Relaxed structures from a DFT study of B on Si's site next to C on N's site in Si3N4 (P63/m); on the N site with 3 Si at a mean 1.73 Å

They can include metastable forms, forms that only their symmetry keeps from distorting, and reference structures, such as a clean host or a free molecule. Many lattices were held, and may come from another functional. Learned potentials proposed many of the starting structures, and made any amorphous part.

A supercell with the defect (1 B, 1 C, 95 N and 71 Si atoms, charge -1, net moment 1 μB), relaxed in HSE06:
168
Lattice="0 -13.173 0 11.4082 -6.5865 0 -3.8027 6.5865 11.6245" pbc="T T T"
N 8.647 -15.36 0.727
B 5.443 -14.636 0.726
Si 2.439 -14.3 0.724
Si 10.028 -14.331 0.728
N 5.267 -13.025 0.726
N 1.382 -11.179 0.726
N 8.988 -11.2 0.726
Si -0.211 -10.496 0.726
Si 7.397 -10.504 0.725
N 0.005 -8.781 0.729
N 4.825 -8.755 0.731
N 7.613 -8.785 0.724
Si 1.598 -8.113 0.733
Si 9.199 -8.1 0.72
Si 6.234 -7.742 0.728
N 1.407 -6.389 0.73
N 9.011 -6.373 0.723
N 5.179 -4.719 0.728
Si 3.641 -3.928 0.728
N 1.014 -2.157 0.722
C 3.951 -2.136 0.726
Si 7.764 -15.808 2.149
N 6.214 -15.08 2.08
Si 5.199 -12.059 2.141
N 10.397 -17.591 2.181
N 2.354 -13.354 2.187
N 10.004 -13.377 2.179
Si 9.822 -11.653 2.178
Si 2.217 -11.636 2.18
N 3.818 -10.985 2.172
N 6.588 -10.995 2.178
Si 4.023 -9.272 2.185
N 2.433 -8.562 2.192
N 10.035 -8.553 2.176
N 6.221 -6.805 2.192
Si 1.387 -5.435 2.181
Si 8.979 -5.417 2.178
Si 6.024 -5.079 2.179
N 0.006 -4.39 2.18
N 2.792 -4.431 2.177
N 7.601 -4.375 2.181
Si 0.216 -2.67 2.17
Si 5.401 -14.688 3.542
N 8.607 -15.342 3.615
Si 10.014 -14.331 3.627
N 5.202 -12.965 3.623
N 1.38 -11.182 3.637
N 8.984 -11.204 3.631
Si -0.212 -10.496 3.634
Si 7.394 -10.503 3.627
N -0.007 -8.78 3.639
N 4.821 -8.761 3.645
N 7.611 -8.787 3.64
Si 1.589 -8.111 3.646
Si 9.198 -8.104 3.629
Si 6.23 -7.749 3.641
N 1.408 -6.385 3.639
N 9.014 -6.377 3.631
N 5.177 -4.625 3.631
Si 3.593 -3.914 3.619
N 1.016 -2.176 3.631
N 3.795 -2.194 3.58
Si 2.417 -1.148 3.618
N 6.214 -1.972 5.04
Si 5.181 -12.022 5.068
Si 2.211 -11.65 5.085
N 3.802 -10.976 5.088
N 6.587 -11 5.082
Si 4.008 -9.26 5.098
N 2.421 -8.556 5.108
N -1.413 -6.794 5.084
N 6.197 -6.795 5.093
Si 1.383 -5.435 5.091
Si 8.984 -5.429 5.086
Si -1.591 -5.069 5.084
Si 6.012 -5.067 5.084
N 0.001 -4.393 5.088
N 2.785 -4.41 5.081
N 7.603 -4.39 5.087
Si 0.211 -2.676 5.082
Si 7.801 -2.669 5.064
N -1.374 -1.968 5.085
N 2.389 -0.205 5.08
N -1.018 2.175 5.089
N 8.613 -15.347 6.524
N 5.211 -12.967 6.527
N 1.372 -11.206 6.541
N 8.981 -11.203 6.536
Si -0.212 -10.499 6.545
Si 7.393 -10.501 6.535
N 7.603 -8.783 6.541
Si 9.195 -8.106 6.539
Si -1.389 -7.743 6.538
Si 6.218 -7.744 6.547
N 1.41 -6.381 6.548
N 9.016 -6.38 6.541
N 5.176 -4.619 6.539
Si 3.59 -3.913 6.536
N 1.016 -2.175 6.538
N 3.799 -2.197 6.519
Si 5.393 -1.521 6.503
Si 2.42 -1.155 6.531
N -0.006 -8.782 6.556
N 4.811 -8.758 6.555
Si 1.588 -8.107 6.573
Si 5.181 -12.019 7.983
N 3.801 -10.977 7.989
N 6.587 -11 7.989
Si 3.998 -9.257 8.014
N 2.411 -8.559 8.037
N -1.416 -6.792 7.99
N 6.193 -6.794 7.998
Si 1.38 -5.436 8.007
Si -1.591 -5.065 7.992
Si 6.013 -5.068 7.993
N 0 -4.39 7.991
N 2.785 -4.413 7.991
N 7.605 -4.392 7.99
Si 0.211 -2.675 7.993
Si 7.812 -2.674 7.981
N -1.376 -1.968 7.993
N 6.226 -1.968 7.97
N 2.395 -0.208 7.987
Si -2.421 1.155 7.997
Si 2.21 1.519 7.995
N -1.018 2.177 8
Si 7.393 -10.497 9.444
N 7.599 -8.78 9.446
N -2.422 -4.595 9.439
N 5.18 -4.618 9.445
Si 3.591 -3.916 9.447
N 1.021 -2.176 9.444
N 3.809 -2.201 9.429
Si -2.213 -1.524 9.45
Si 5.396 -1.517 9.431
Si 2.429 -1.161 9.439
N -2.396 0.202 9.447
N 5.211 0.209 9.439
N 1.374 1.961 9.448
N -2.79 4.411 9.435
N -0.008 -8.781 9.496
N 4.804 -8.755 9.462
Si 1.597 -8.101 9.535
Si -1.388 -7.735 9.453
Si 6.211 -7.745 9.454
N 1.401 -6.378 9.453
Si -0.21 2.673 9.462
Si 5.176 -12.005 10.893
N 3.799 -10.961 10.895
N 6.594 -11.005 10.896
Si 3.962 -9.222 10.929
N -1.45 -6.768 10.885
N 6.201 -6.79 10.901
Si 1.397 -5.473 10.934
Si 6.02 -5.066 10.899
Si -1.585 -5.049 10.896
N 0.016 -4.399 10.907
N 2.786 -4.408 10.897
N 7.611 -4.389 10.898
Si 0.221 -2.686 10.902
Si 7.821 -2.669 10.898
N -1.368 -1.975 10.9
N 6.231 -1.966 10.887
N 2.419 -0.218 10.888
Si -2.416 1.152 10.905
Si 2.221 1.508 10.9
N -1.01 2.156 10.904
N 2.41 -8.495 10.998
